Relaxed surfaces of YMgSn2Au2 (P-4m2)

Miller indices refer to the conventional cell with roughly a = 4.6 Å, c = 6.5 Å. A slab's termination, or an adsorbate's site, needn't be the most stable one. Unless it was free, the lattice is the bulk crystal's, which may come from another functional.

A (001) slab (4 Au, 2 Mg, 4 Sn and 2 Y atoms), relaxed in RPBE with the first 6 atoms held:
12
Lattice="4.7229 0 0 0 4.7229 0 0 0 27.0656" pbc="T T F"
Y 0 0 6.436
Sn 2.361 2.361 6.395
Au 0 2.361 8.212
Sn 0 0 9.786
Mg 2.361 2.361 9.786
Au 2.361 0 11.393
Y 0 0 13.185
Sn 2.361 2.361 13.173
Au 0 2.361 14.952
Mg 2.361 2.361 16.408
Sn 0 0 16.614
Au 2.361 0 17.912

A (001) slab (4 Au, 2 Mg, 4 Sn and 2 Y atoms), relaxed in RPBE with the first 6 atoms held:
12
Lattice="4.7229 0 0 0 4.7229 0 0 0 27.0656" pbc="T T F"
Au 2.361 0 6.658
Sn 0 0 7.957
Mg 2.361 2.361 8.159
Au 0 2.361 9.612
Y 0 0 11.393
Sn 2.361 2.361 11.393
Au 2.361 0 13.18
Sn 0 0 14.762
Mg 2.361 2.361 14.855
Au 0 2.361 16.366
Y 0 0 18.134
Sn 2.361 2.361 18.194

A (001) slab with H added as an adsorbate (8 Au, 1 H, 4 Mg, 8 Sn and 4 Y atoms), relaxed in RPBE with the first 12 atoms held:
25
Lattice="4.7229 4.7229 0 -4.7229 4.7229 0 0 0 27.0656" pbc="T T F"
Au -2.361 4.723 6.658
Au 2.361 4.723 6.658
Sn 0 0 7.957
Sn 0 4.723 7.957
Mg -2.361 2.361 8.159
Mg 2.361 2.361 8.159
Au 0 2.361 9.612
Au 0 7.084 9.612
Y 0 0 11.393
Sn -2.361 2.361 11.393
Sn 2.361 2.361 11.393
Y 0 4.723 11.393
Au -2.361 4.712 13.186
Au 2.361 4.735 13.173
Mg 2.361 2.371 14.792
Sn 0.007 4.719 14.768
Sn 4.716 4.719 14.768
Mg 2.361 7.079 14.867
Au 0.039 2.358 16.376
Au -0.039 7.081 16.376
Y 0.246 4.726 18.117
Y 4.477 4.726 18.117
Sn -2.361 2.562 18.189
Sn -2.361 6.731 18.158
H 2.361 4 18.604

A (001) slab with H added as an adsorbate (8 Au, 1 H, 4 Mg, 8 Sn and 4 Y atoms), relaxed in RPBE with the first 12 atoms held:
25
Lattice="4.7229 4.7229 0 -4.7229 4.7229 0 0 0 27.0656" pbc="T T F"
Y 0 0 6.436
Sn -2.361 2.361 6.395
Sn 2.361 2.361 6.395
Y 0 4.723 6.436
Au 0 2.361 8.212
Au 0 7.084 8.212
Sn 0 0 9.786
Mg -2.361 2.361 9.786
Mg 2.361 2.361 9.786
Sn 0 4.723 9.786
Au -2.361 4.723 11.393
Au 2.361 4.723 11.393
Y 0 0.003 13.174
Sn -2.362 2.365 13.224
Y 0 4.726 13.174
Sn -2.362 7.078 13.175
Au 0.012 2.368 14.956
Au -0.012 7.091 14.956
Mg 2.362 2.525 16.483
Sn 0.007 0.014 16.563
Mg -2.361 2.542 16.571
Sn -0.007 4.737 16.563
Au 2.362 4.871 17.912
Au -2.362 4.995 17.918
H -2.359 6.691 18.446

A (001) slab with CO added as an adsorbate (8 Au, 1 C, 4 Mg, 1 O, 8 Sn and 4 Y atoms), relaxed in RPBE with the first 12 atoms held:
26
Lattice="4.7229 4.7229 0 -4.7229 4.7229 0 0 0 27.0656" pbc="T T F"
Au -2.361 4.723 6.658
Au 2.361 4.723 6.658
Sn 0 0 7.957
Sn 0 4.723 7.957
Mg -2.361 2.361 8.159
Mg 2.361 2.361 8.159
Au 0 2.361 9.612
Au 0 7.084 9.612
Y 0 0 11.393
Sn -2.361 2.361 11.393
Sn 2.361 2.361 11.393
Y 0 4.723 11.393
Au -2.364 4.722 13.167
Au 2.363 4.722 13.173
Mg -2.348 2.365 14.776
Sn -4.712 4.722 14.799
Sn -0.008 4.722 14.788
Mg -2.348 7.079 14.776
Au 0.021 2.369 16.369
Au 0.021 7.075 16.369
Sn 2.379 2.539 18.028
Sn 2.379 6.905 18.028
Y -4.357 4.722 18.247
Y -0.154 4.723 18.232
C -2.407 4.721 19.517
O -1.367 4.721 20.207

A (001) slab (8 Au, 4 Mg, 8 Sn and 4 Y atoms), relaxed in RPBE with the first 12 atoms held:
24
Lattice="4.7229 4.7229 0 -4.7229 4.7229 0 0 0 27.0656" pbc="T T F"
Au -2.361 4.723 6.658
Au 2.361 4.723 6.658
Sn 0 0 7.957
Sn 0 4.723 7.957
Mg -2.361 2.361 8.159
Mg 2.361 2.361 8.159
Au 0 2.361 9.612
Au 0 7.084 9.612
Y 0 0 11.393
Sn -2.361 2.361 11.393
Sn 2.361 2.361 11.393
Y 0 4.723 11.393
Au -2.362 4.723 13.18
Au 2.361 4.723 13.182
Sn -0.001 0 14.767
Sn -0.002 4.723 14.767
Mg -2.36 2.363 14.853
Mg -2.36 7.082 14.852
Au 0.003 2.362 16.369
Au 0.003 7.085 16.37
Y -0.002 0.001 18.132
Y -0.004 4.723 18.131
Sn -2.362 2.363 18.194
Sn 2.361 2.361 18.193

A (112) slab (8 Au, 4 Mg, 8 Sn and 4 Y atoms), relaxed in RPBE:
24
Lattice="6.6792 0 0 0 9.5124 0 0 0 22.5558" pbc="T T F"
Sn 3.32 0.018 7.474
Sn 3.272 4.879 7.498
Au 4.889 2.422 7.656
Y 0.016 4.836 7.815
Au 4.885 7.218 7.854
Mg 6.384 0.091 8.103
Au 1.812 0.062 9.928
Sn 0.065 7.228 10.049
Sn 0.13 2.504 10.127
Y 3.5 2.513 10.124
Mg 3.355 7.216 10.133
Au 1.767 4.906 10.155
Y 0.161 0.097 12.432
Sn 3.469 0.106 12.429
Mg 0.016 4.907 12.423
Au 5.107 7.217 12.401
Sn 3.405 4.895 12.507
Au 5.152 2.548 12.627
Mg 3.045 2.519 14.453
Au 1.545 4.904 14.702
Y 3.356 7.286 14.74
Au 1.55 0.188 14.9
Sn 6.66 2.592 15.082
Sn 6.612 7.244 15.058

A (112) slab with H added as an adsorbate (8 Au, 1 H, 4 Mg, 8 Sn and 4 Y atoms), relaxed in RPBE with the first 12 atoms held:
25
Lattice="6.6792 0 0 0 9.5124 0 0 0 22.5558" pbc="T T F"
Sn 3.32 0.018 6.224
Sn 3.272 4.879 6.248
Au 4.889 2.422 6.406
Y 0.016 4.836 6.565
Au 4.885 7.218 6.604
Mg 6.384 0.091 6.853
Au 1.812 0.062 8.678
Sn 0.065 7.228 8.799
Sn 0.13 2.504 8.877
Y 3.5 2.513 8.874
Au 1.767 4.906 8.905
Mg 3.355 7.216 8.883
Au 5.099 7.212 11.149
Y 0.149 0.103 11.199
Sn 3.461 0.084 11.164
Mg 0.005 4.902 11.158
Sn 3.409 4.891 11.252
Au 5.148 2.538 11.355
Mg 3.123 2.519 13.209
Au 1.554 4.866 13.433
Y 3.438 7.25 13.596
Au 1.743 0.195 13.665
Sn 0.072 2.466 13.728
Sn 0.021 7.259 13.697
H 2.966 9.07 14.796

A (112) slab with H added as an adsorbate (8 Au, 1 H, 4 Mg, 8 Sn and 4 Y atoms), relaxed in RPBE with the first 12 atoms held:
25
Lattice="6.6792 0 0 0 9.5124 0 0 0 22.5558" pbc="T T F"
Sn 3.32 0.018 6.224
Sn 3.272 4.879 6.248
Au 4.889 2.422 6.406
Y 0.016 4.836 6.565
Au 4.885 7.218 6.604
Mg 6.384 0.091 6.853
Au 1.812 0.062 8.678
Sn 0.065 7.228 8.799
Sn 0.13 2.504 8.877
Y 3.5 2.513 8.874
Au 1.767 4.906 8.905
Mg 3.355 7.216 8.883
Au 5.089 7.208 11.143
Y 0.164 0.072 11.179
Sn 3.491 0.152 11.232
Mg 0.032 4.941 11.191
Au 5.197 2.554 11.284
Sn 3.421 4.845 11.286
Mg 3.414 2.53 13.511
Au 1.608 4.856 13.476
Y 3.39 7.259 13.505
Au 1.701 0.209 13.597
Sn 0.052 2.537 13.686
Sn 6.669 7.253 13.765
H 5.126 2.551 14.719

A (112) slab with H added as an adsorbate (8 Au, 1 H, 4 Mg, 8 Sn and 4 Y atoms), relaxed in RPBE with the first 12 atoms held:
25
Lattice="6.6792 0 0 0 9.5124 0 0 0 22.5558" pbc="T T F"
Sn 3.32 0.018 6.224
Sn 3.272 4.879 6.248
Au 4.889 2.422 6.406
Y 0.016 4.836 6.565
Au 4.885 7.218 6.604
Mg 6.384 0.091 6.853
Au 1.812 0.062 8.678
Sn 0.065 7.228 8.799
Sn 0.13 2.504 8.877
Y 3.5 2.513 8.874
Au 1.767 4.906 8.905
Mg 3.355 7.216 8.883
Y 0.13 0.15 11.144
Sn 3.452 0.099 11.211
Mg 0.019 4.85 11.159
Au 5.129 7.211 11.173
Sn 3.396 4.91 11.265
Au 5.122 2.57 11.371
Mg 3.166 2.554 13.338
Au 1.577 4.844 13.462
Sn 0.156 7.27 13.537
Y 3.422 7.28 13.538
Au 1.647 0.258 13.581
Sn 6.656 2.566 13.849
H 5.337 7.253 14.716

A (112) slab with CO added as an adsorbate (8 Au, 1 C, 4 Mg, 1 O, 8 Sn and 4 Y atoms), relaxed in RPBE with the first 12 atoms held:
26
Lattice="6.6792 0 0 0 9.5124 0 0 0 22.5558" pbc="T T F"
Sn 3.32 0.018 6.224
Sn 3.272 4.879 6.248
Au 4.889 2.422 6.406
Y 0.016 4.836 6.565
Au 4.885 7.218 6.604
Mg 6.384 0.091 6.853
Au 1.812 0.062 8.678
Sn 0.065 7.228 8.799
Sn 0.13 2.504 8.877
Y 3.5 2.513 8.874
Au 1.767 4.906 8.905
Mg 3.355 7.216 8.883
Sn 3.49 0.089 11.113
Mg 6.668 4.875 11.128
Au 5.127 7.224 11.139
Y 0.207 0.115 11.23
Sn 3.409 4.906 11.265
Au 5.12 2.525 11.403
Mg 2.878 2.426 13.094
Au 1.531 4.886 13.392
Y 3.258 7.394 13.49
Sn 6.536 7.175 13.741
Au 1.268 0.21 13.872
Sn 6.535 2.692 13.896
C 3.982 7.897 15.822
O 4.291 8.122 16.909

A (112) slab (8 Au, 4 Mg, 8 Sn and 4 Y atoms), relaxed in RPBE with the first 12 atoms held:
24
Lattice="6.6792 0 0 0 9.5124 0 0 0 22.5558" pbc="T T F"
Sn 3.32 0.018 6.224
Sn 3.272 4.879 6.248
Au 4.889 2.422 6.406
Y 0.016 4.836 6.565
Au 4.885 7.218 6.604
Mg 6.384 0.091 6.853
Au 1.812 0.062 8.678
Sn 0.065 7.228 8.799
Sn 0.13 2.504 8.877
Y 3.5 2.513 8.874
Au 1.767 4.906 8.905
Mg 3.355 7.216 8.883
Sn 3.477 0.094 11.126
Mg 6.674 4.877 11.137
Au 5.117 7.217 11.146
Y 0.19 0.103 11.212
Sn 3.402 4.896 11.265
Au 5.126 2.528 11.409
Mg 2.891 2.435 13.113
Au 1.522 4.89 13.407
Y 3.233 7.36 13.418
Au 1.31 0.186 13.828
Sn 6.506 7.171 13.8
Sn 6.541 2.674 13.906
